Relaxed structures: amorphous Ge17Te67S16

A learned potential made each cell by melting and quenching, and DFT then relaxed it at 0 K.

A cell of the glass, with its volume free (17 Ge, 16 S and 67 Te atoms), relaxed in r2SCAN+rVV10:
100
Lattice="14.9196 0 0 0 14.9196 0 0 0 14.9196" pbc="T T T"
S 7.334 11.944 0.136
Ge 6.196 1.24 0.206
S 8.42 1.423 0.333
Te 12.451 0.006 0.582
Ge 13.786 9.343 0.798
Te 1.32 12.322 0.831
Te 12.928 3.188 0.923
Te 1.749 2.084 1.196
Ge 9.106 3.38 1.197
Ge 10.971 11.551 1.171
Te 14.405 5.588 1.331
S 9.739 9.703 1.589
Ge 2.37 10.014 1.595
S 3.519 5.713 1.687
Ge 7.813 10.777 2.01
S 12.982 11.056 1.988
Te 5.314 14.728 2.156
Ge 1.692 4.471 2.278
Te 7.076 4.59 2.287
Te 8.686 6.799 2.403
Te 10.143 13.689 2.359
Te 6.116 8.832 2.547
Te 0.538 8.505 2.683
Te 10.99 2.883 2.982
Te 4.243 10.866 3.149
Te 13.559 14.199 3.163
Te 12.197 6.626 3.451
Te 1.393 14.316 3.537
Te 8.155 12.304 4.022
Te 5.612 1.878 4.426
Te 2.454 4.445 4.817
Te 3.139 7.197 4.754
Te 8.549 0.949 5.002
Te 13.543 2.118 4.988
Te 9.799 6.974 4.955
Te 11.613 10.586 5.385
Te 1.414 1.39 5.551
Te 13.985 6.551 5.55
Te 1.109 11.044 5.825
Te 8.943 3.561 5.915
Te 13.621 12.413 5.963
Te 4.113 14.843 6.009
Te 10.936 14.761 6.324
Te 5.68 9.529 6.364
Te 6.247 3.832 6.548
Te 13.053 4.225 6.702
Te 6.979 13.778 7.221
Te 7.511 7.641 7.271
Te 3.188 7.535 7.574
Te 10.327 10.661 7.806
Te 2.553 12.742 7.842
Ge 9.525 13.164 7.794
Te 14.18 9.189 8.324
Te 5.804 11.503 8.353
Te 0.435 14.471 8.365
Te 3.846 2.595 8.494
Te 0.918 6.23 8.477
Te 10.563 6.629 9.056
Te 12.34 0.957 9.415
Te 1.449 3.552 9.368
Te 11.317 3.864 9.564
Te 6.516 6.544 9.575
Ge 12.501 8.028 10.023
Te 8.027 1.1 10.11
Te 13.945 12.772 10.17
Te 0.793 10.358 10.297
Te 4.182 13.986 10.278
Te 10.054 13.971 10.345
Te 5.663 3.28 10.636
Te 7.573 8.959 10.686
Te 2.925 8.172 10.791
Te 7.858 12.135 11.343
Ge 9.666 2.746 11.352
S 11.72 9.674 11.404
Te 4.743 10.153 11.518
S 13.64 6.916 11.641
Ge 12.813 1.145 11.991
Te 2.797 12.45 12.062
S 2.469 1.485 12.327
Ge 4.641 1.896 12.626
Te 14.075 3.37 12.577
Te 8.187 4.518 12.559
Te 2.152 5.461 12.728
S 10.758 1.441 12.887
Ge 13.021 8.645 12.889
Te 13.83 13.819 12.892
S 5.86 0.071 13.199
Te 8.566 8.511 13.324
Ge 8.796 11.138 13.536
Ge 1.544 3.051 13.689
S 14.62 9.974 13.714
S 5.567 6.79 13.89
S 10.907 11.81 13.866
Te 10.32 4.856 14.303
Ge 5.701 9.071 14.303
S 5.085 3.096 14.481
Ge 3.47 6.634 14.597
S 3.042 8.934 14.605
Te 3.6 13.494 14.728
S 12.186 7.99 14.887

A cell of the glass, with its volume free (17 Ge, 16 S and 67 Te atoms), relaxed in r2SCAN+rVV10:
100
Lattice="15.0142 0 0 0 15.0142 0 0 0 15.0142" pbc="T T T"
Te 2.848 1.658 0.111
Te 1.621 8.784 0.29
Te 8.318 1.65 0.408
Te 4.82 6.596 0.421
Te 0.679 11.368 0.426
Te 6.253 3.764 0.461
Te 7.611 7.529 0.813
Te 12.477 2.139 1.104
Te 10.088 3.778 1.078
Te 14.278 7.634 1.299
Te 5.86 11.378 1.441
Te 11.262 6.644 1.544
Te 8.291 12.945 2.051
Te 12.789 12.923 2.146
Te 4.928 0.106 2.163
Te 14.685 14.92 2.16
Te 1.762 2.72 2.415
Te 10.731 14.742 2.675
Te 2.411 12.697 3.322
S 2.72 6.178 3.518
Te 7.851 5.922 3.623
Te 3.833 8.52 3.602
Te 10.558 9.555 3.614
Ge 6.995 14.583 3.719
Ge 3.75 1.722 3.824
Te 10.997 5.155 3.797
Te 14.46 7.771 4.09
Te 4.859 11.395 4.065
Te 8.553 1.647 4.16
Te 7.983 8.643 4.276
S 5.174 3.364 4.412
Te 13.867 4.675 4.365
Te 13.118 1.83 4.566
Te 0.631 11.17 4.713
Ge 3.722 4.96 5.049
Te 9.064 11.675 5.13
S 3.168 0.528 5.661
Te 11.915 7.864 5.741
S 1.964 3.935 6.015
Ge 3.868 8.155 6.149
Te 6.97 13.713 6.279
Ge 8.994 0.404 6.431
Te 7.991 5.152 6.519
S 4.896 6.17 6.503
Te 14.851 13.168 6.475
Te 11.297 14.11 6.593
Ge 3.001 2.239 7.066
Te 13.372 5.509 7.105
Te 10.218 3.643 7.196
Te 5.484 9.894 7.173
Te 12.889 1.258 7.305
Te 1.534 8.073 7.334
Te 9.263 8.126 7.442
Te 9.85 10.881 7.696
S 8.832 1.838 8.122
S 4.894 2.895 8.073
Ge 0.282 11.938 8.708
Te 13.8 9.831 8.828
S 1.823 1.868 8.941
S 2.477 11.589 9.05
Ge 2.494 9.36 9.377
Te 5.007 8.689 9.634
Ge 3.463 3.187 9.767
Te 10.75 7.777 9.856
Te 6.901 5.57 9.953
S 2.834 5.305 10.136
Te 14.198 6.033 10.101
Te 8.186 13.326 10.069
Te 11.367 0.344 10.362
S 14.85 13.378 10.381
Te 12.824 3.689 10.553
S 11.61 11.437 10.716
Ge 6.055 11.813 10.75
Te 8.303 3.497 11.145
Ge 12.744 13.329 11.185
S 1.512 8.729 11.314
Ge 14.414 9.571 11.385
Te 8.776 9.007 11.476
Te 4.525 13.98 11.562
S 4.217 2.757 11.816
Ge 3.639 4.919 12.193
Te 13.029 7.514 12.309
Te 14.513 2.411 12.367
Te 5.798 6.532 12.429
Ge 10.333 10.868 12.486
Ge 8.487 14.151 12.457
Te 10.239 1.039 12.859
Te 9.9 4.937 12.856
Te 4.038 9.965 12.99
Te 6.604 10.891 13.31
Te 2.803 12.492 13.359
S 13.131 13.252 13.395
Te 6.259 0.057 13.48
Ge 13.95 11.12 13.461
S 9.361 12.442 13.752
Ge 7.665 5.534 14.139
Te 2.252 5.509 14.218
Te 0.786 14.987 14.349
Te 11.846 9.77 14.365
Te 14.145 3.872 14.666

A cell of the glass, with its volume free (17 Ge, 16 S and 67 Te atoms), relaxed in r2SCAN+rVV10:
100
Lattice="15.057 0 0 0 15.057 0 0 0 15.057" pbc="T T T"
S 10.946 8.503 0.399
Te 14.471 7.054 0.634
Te 5.377 5.325 0.841
Te 11.217 1.35 0.901
Te 12.496 3.76 0.914
Te 9.53 5.196 0.868
Te 0.2 2.611 0.954
Te 6.135 1.795 1.493
Te 2.305 10.285 1.542
Te 3.056 1.571 1.771
Te 7.903 9.972 1.779
Te 11.47 12.088 1.791
Te 4.243 7.582 2.085
Ge 14.988 11.164 2.091
Ge 11.571 9.413 2.308
Te 15.022 13.692 2.799
Te 8.688 3.87 3.118
Te 7.792 0.516 3.356
Te 1.076 5.176 3.443
Te 13.939 9.17 3.447
Te 6.158 8.579 3.695
Te 6.393 13.172 3.809
Te 5.791 4.228 3.902
Te 9.924 8.11 3.882
Te 8.571 11.485 4
Te 12.08 3.694 4.061
Te 3.031 3.118 4.178
Te 3.861 0.058 4.662
Ge 1.701 13.577 4.718
Te 2.826 11.182 4.799
S 0.147 1.648 4.979
Ge 14.501 3.781 4.977
Te 1.429 7.486 5.444
Te 12.033 15.042 5.374
Te 11.847 7.283 5.704
S 11.989 11.368 5.656
Te 6.831 2.71 6.056
Ge 3.308 5.805 6.548
Te 11.151 2.279 6.666
S 8.425 6.461 6.745
S 0.645 13.781 6.672
Te 1.303 10.091 6.756
S 4.76 7.543 6.932
Ge 11.608 9.54 6.941
Te 5.363 11.897 6.932
Ge 0.805 0.938 7.023
Ge 11.395 13.073 7.003
S 14.59 4.615 7.065
Te 8.9 13.777 7.17
Te 4.169 14.691 7.452
S 2.723 1.737 7.769
Ge 6.455 6.405 7.841
S 9.55 9.872 7.757
Ge 13.295 3.069 8.08
Te 5.804 3.927 8.365
S 13.274 9.395 8.426
Ge 9.034 7.795 8.453
S 14.369 1.199 8.645
S 12.663 13.165 8.839
Te 3.833 10.826 8.895
Te 2.224 5.505 9.23
Te 7.761 12.506 9.322
S 10.706 6.939 9.621
S 7.091 7.749 9.567
Ge 12.969 11.144 9.799
Te 2.212 12.92 9.831
Te 1.322 8.034 10.041
Te 11 1.383 10.078
Te 12.287 3.849 10.291
Te 7.82 1.304 10.641
Te 5.168 0.281 10.66
Te 4.414 5.613 10.928
Te 0.232 11.354 11.068
Te 14.074 7.085 11.233
Te 9.114 13.917 11.28
Te 1.423 2.712 11.643
Ge 9.915 6.98 11.746
Te 11.524 10.812 11.883
Te 7.919 5.242 12.118
Te 8.847 9.301 12.265
Te 3.444 10.876 12.7
Ge 3.402 3.967 12.753
Te 7.025 12.262 12.832
Te 13.893 14.753 12.824
S 11.621 6.338 12.971
Te 11.548 1.159 13.073
Ge 4.764 0.565 13.18
Te 14.991 5.485 13.43
S 5.1 2.769 13.607
Ge 0.632 1.332 13.737
Te 6.706 7.933 13.707
Te 8.909 3.362 13.922
Ge 12.712 8.507 13.957
Te 1.475 9.425 14.116
Te 2.52 14.62 14.197
Te 5.492 10.378 14.527
Te 2.706 5.559 14.686
Te 6.581 14.534 14.731
Te 9.427 12.152 14.938
Te 13.591 11.393 14.984

A cell of the glass, with its volume free (17 Ge, 16 S and 67 Te atoms), relaxed in r2SCAN+rVV10:
100
Lattice="15.0393 0 0 0 15.0393 0 0 0 15.0393" pbc="T T T"
S 8.483 8.015 0.138
S 9.447 4.518 0.394
Te 0.014 6.545 0.406
Ge 10.192 6.632 0.599
Te 14.859 11.168 0.81
Te 10.477 11.445 1.006
Te 4.104 7.45 1.332
Te 12.337 0.015 1.734
Te 4.259 3.763 1.728
S 12.609 3.843 1.78
Te 0.926 2.167 2.046
Te 13.815 8.642 2.045
Te 3.249 14.054 2.021
Te 4.863 11.79 2.079
Ge 10.428 3.538 2.179
Te 9.917 1.033 2.723
Te 7.048 13.333 2.746
Te 6.138 1.996 2.781
Ge 13.484 2.051 2.848
Te 11.36 7.323 2.814
Te 2.518 7.993 3.555
Te 10.002 12.188 3.664
Te 12.713 11.451 3.958
Te 1.39 4.414 4.136
Te 9.644 4.946 4.224
Te 8.155 9.737 4.278
Te 1.427 11.234 4.374
Te 0.739 13.923 4.502
Te 6.668 7.215 4.556
Te 7.362 3.267 4.847
Te 13.889 5.335 4.813
Te 3.958 14.183 5.223
Te 12.86 2.373 5.428
Ge 4.394 8.089 5.378
Te 6.721 13.794 5.503
S 12.13 14.99 5.561
Te 10.197 8.709 5.811
Te 1.059 2.143 6.221
Te 3.847 1.716 6.33
S 4.655 10.04 6.43
Ge 13.959 13.981 6.421
S 3.591 6.421 6.718
Te 13.123 11.481 6.666
Ge 2.496 10.661 6.764
Te 9.353 0.527 7.08
Te 13.154 6.878 7.207
Te 7.627 6.274 7.408
Te 9.846 12.535 7.582
S 2.511 12.546 7.974
Te 1.481 8.657 8.095
Te 10.379 3.677 8.213
Te 0.07 0.34 8.27
Ge 5.181 6.068 8.261
Te 9.456 9.711 8.268
Te 6.956 0.325 8.515
Te 13.686 4.596 8.981
Te 11.19 1.267 9.232
Ge 7.88 13.006 9.253
Te 1.842 4.264 9.361
S 6.23 11.51 9.387
Te 4.698 3.72 9.476
Te 14.721 10.164 9.582
Te 11.795 8.097 9.681
Te 8.467 4.842 9.907
Ge 1.6 11.875 9.948
S 4.852 7.396 10.061
S 4.194 14.512 10.105
Te 13.036 13.221 10.744
Te 13.696 2.168 10.835
Ge 4.836 12.488 10.843
Te 12.908 6.013 11.19
S 3.262 10.944 11.157
S 9.024 13.202 11.188
Te 7.981 7.986 11.33
Ge 4.527 5.612 11.417
Te 0.655 13.845 11.377
S 1.375 7.524 11.637
Te 7.354 1.613 11.763
Ge 2.098 5.409 11.774
Ge 5.156 0.25 12.045
Ge 8.603 11.621 12.725
Te 6.627 9.93 12.779
S 10.512 10.421 12.942
S 5.548 13.176 12.867
Te 3.358 1.888 13.047
Te 10.711 0.837 13.198
Te 12.566 2.853 13.283
Te 6.199 5.494 13.347
Ge 9.651 8.373 13.291
Te 14.521 10.252 13.295
Te 12.153 13.543 13.347
Ge 1.065 8.243 13.746
S 11.464 7.174 13.847
Te 1.318 4.244 13.893
Ge 5.181 3.261 14.361
Te 7.246 1.675 14.578
Te 3.307 9.362 14.609
Te 1.839 13.235 14.705
Te 0.068 0.318 14.882
Te 8.53 13.084 14.887

A cell of the glass, with its volume free (17 Ge, 16 S and 67 Te atoms), relaxed in r2SCAN+rVV10:
100
Lattice="15.0403 0 0 0 15.0403 0 0 0 15.0403" pbc="T T T"
Te 9.961 4.036 0.042
Te 4.887 10.88 0.193
Te 2.597 4.827 0.891
Te 7.484 5.018 0.945
Ge 12.326 12.946 0.889
Te 7.615 11.351 1.02
Te 1.615 2.35 1.124
Te 13.818 0.068 1.232
Ge 10.091 0.398 1.336
Te 4.283 13.8 1.303
Ge 11.533 5.605 1.353
Te 0.797 11.164 1.494
Te 7.594 1.01 1.627
Te 9.023 9.089 1.648
Te 5.601 7.401 1.798
S 10.279 13.236 1.789
Te 13.177 10.802 2.072
Te 13.642 4.248 2.166
Te 0.037 6.693 2.417
Te 11.841 1.394 2.933
Te 3.285 1.074 3.123
S 10.498 6.613 3.081
Te 3.414 8.422 3.221
Ge 8.589 5.414 3.281
Te 4.886 10.778 3.905
Te 4.88 3.15 3.972
Te 9.054 3.109 4.414
Te 6.884 13.582 4.508
Te 1.367 12.36 4.7
Te 2.823 4.987 4.811
Te 7.03 6.916 4.757
Te 8.467 9.289 4.845
Te 0.422 7.082 5.12
S 10.302 11.684 5.127
Te 14.269 3.217 5.207
S 13.006 13.785 5.694
Ge 4.664 14.691 5.767
Te 12.652 5.323 5.948
Ge 3.231 11.015 5.947
Te 1.345 0.429 6.119
S 13.531 10.195 6.248
Ge 8.707 12.951 6.206
Ge 14.441 12.237 6.412
Te 10.334 3.977 6.688
Ge 11.38 10.568 6.787
Te 10.321 8.214 6.95
S 9.704 14.855 6.876
S 5.364 1.298 7.257
Te 2.28 9.036 7.418
Te 2.762 4.24 7.52
Ge 11.757 14.211 7.537
Te 6.96 5.117 7.599
S 7.74 11.644 7.684
Te 4.256 12.742 7.687
Te 0.281 2.452 7.771
Te 4.98 7.005 7.961
Ge 1.889 13.912 8.144
S 0.186 12.501 8.522
Te 0.676 5.898 8.554
Te 12.826 0.976 8.975
Te 11.534 12 8.983
Te 12.387 7.314 9.125
S 8.27 2.339 9.306
Ge 4.879 0.842 9.386
Ge 6.686 3.858 9.826
Ge 8.743 12.029 9.756
Te 3.417 9.789 9.887
Te 8.434 9.383 10.141
Te 2.496 0.073 10.349
S 4.769 2.85 10.421
S 6.368 14.534 10.478
Te 9.974 6.118 10.564
Te 11.077 3.614 10.747
Te 5.179 7.504 10.732
Te 0.188 9.608 10.688
Ge 8.052 0.885 10.976
S 10.078 14.94 11.02
Te 12.501 9.217 11.123
Te 1.604 5.284 11.173
Te 0.151 2.456 11.623
Te 14.378 14.725 11.743
Te 7.267 5.445 11.793
Te 5.217 11.149 12.488
S 7.661 2.105 12.816
Te 7.942 10.06 12.755
Te 12.924 3.495 12.868
Te 14.537 6.175 12.902
Te 1.191 8.495 13.032
Ge 10.063 14.119 13.118
Te 11.772 12.198 13.442
S 7.926 13.576 13.491
Te 4.458 4.654 13.766
Te 0.779 11.388 13.792
Te 4.45 0.078 13.981
Te 9.795 8.023 14.028
Te 0.861 14.274 14.028
Ge 7.025 0.462 14.2
Te 4.559 7.379 14.176
S 10.749 0.838 14.276
Te 12.454 7.605 14.937

A cell of the glass, with its volume free (17 Ge, 16 S and 67 Te atoms), relaxed in r2SCAN+rVV10:
100
Lattice="15.0379 0 0 0 15.0379 0 0 0 15.0379" pbc="T T T"
Te 4.937 6.917 0.143
S 7.734 10.587 0.365
Te 8.853 6.072 0.847
Te 14.631 3.778 0.877
Te 3.071 3.212 1.028
Te 2.362 6.49 1.076
Ge 8.699 12.514 1.089
Te 3.898 0.412 1.249
Te 4.303 11.456 1.158
Te 1.61 11.967 1.368
Te 11.413 14.884 1.75
Te 11.924 3.106 1.796
Te 10.414 8.206 1.906
Te 14.198 9.144 2.068
Te 11.013 12.075 2.088
Te 12.837 6.746 2.359
Te 5.49 4.208 2.465
S 7.298 13.501 2.538
Te 14.037 14.239 2.728
Te 9.239 2.289 2.966
Te 5.814 7.914 3.18
Te 8.389 4.916 3.355
Ge 4.56 10.182 3.425
Te 3.503 0.173 3.972
Te 3.147 6.73 3.955
Te 1.597 12.969 3.953
Te 0.242 5.852 4.09
S 8.403 10.194 4.081
Te 1.192 3.223 4.188
Te 2.207 9.431 4.298
Ge 7.684 12.27 4.38
Te 5.753 2.348 4.558
Te 12.923 2.526 4.937
Te 12.979 13.24 5.122
Te 11.676 9.634 5.377
Te 5.36 11.686 5.48
Te 11.505 5.609 5.657
Te 10.605 1.485 5.904
Ge 7.086 9.319 5.882
Te 9.172 13.409 6.142
Te 5.161 4.298 6.561
Te 14.817 14.789 6.552
Te 9.991 7.908 6.685
Te 9.328 4.367 6.805
Te 0.867 3.25 6.928
Te 3.422 6.768 6.949
Te 6.744 14.779 7.049
Te 13.826 9.939 7.138
Te 2.907 9.456 7.595
S 8.374 10.274 7.719
Te 3.838 0.382 7.753
Ge 3.282 2.852 7.756
Te 14.894 7.436 7.931
Te 0.924 12.934 8.211
Te 11.93 1.272 8.412
S 6.934 6.956 8.583
Te 11.739 12.075 8.595
Te 12.838 5.817 8.749
Ge 7.482 9.026 9.336
Te 9.994 4.174 9.472
S 2.829 3.986 9.71
Te 7.026 13.954 9.73
Te 10.462 14.397 9.657
Ge 13.998 12.458 9.856
Te 4.7 12.512 9.957
Ge 7.79 5.562 10.144
Te 3.226 8.804 10.274
S 0.859 0.959 10.389
Te 6.262 3.462 10.472
Ge 5.466 10.061 10.48
S 14.858 10.516 10.628
Ge 9.125 8.828 11.135
Te 11.773 8.848 11.063
Ge 2.179 2.52 11.267
S 13.474 13.872 11.536
Te 12.408 6.215 11.567
S 9.032 10.942 11.934
Ge 0.451 14.609 12.113
Te 8.19 2.544 12.175
Te 8.194 6.791 12.434
S 1.924 12.941 12.417
Te 4.115 1.268 12.453
Te 12.298 2.318 12.512
S 1.052 3.912 12.597
Ge 0.569 11.169 12.635
Te 4.274 5.737 12.724
S 5.591 9.781 12.738
Te 0.145 7.841 13.035
Te 6.617 13.639 13.12
Ge 7.252 11.131 13.274
S 1.825 9.576 13.574
Ge 14.607 2.579 13.667
Ge 4.646 3.422 13.861
S 13.853 11.449 14.017
S 0.437 0.549 14.096
Te 11.078 8.72 14.165
Te 9.095 14.243 14.219
Te 10.953 3.996 14.288
Ge 13.602 9.269 14.564
Te 7.115 3.144 14.752
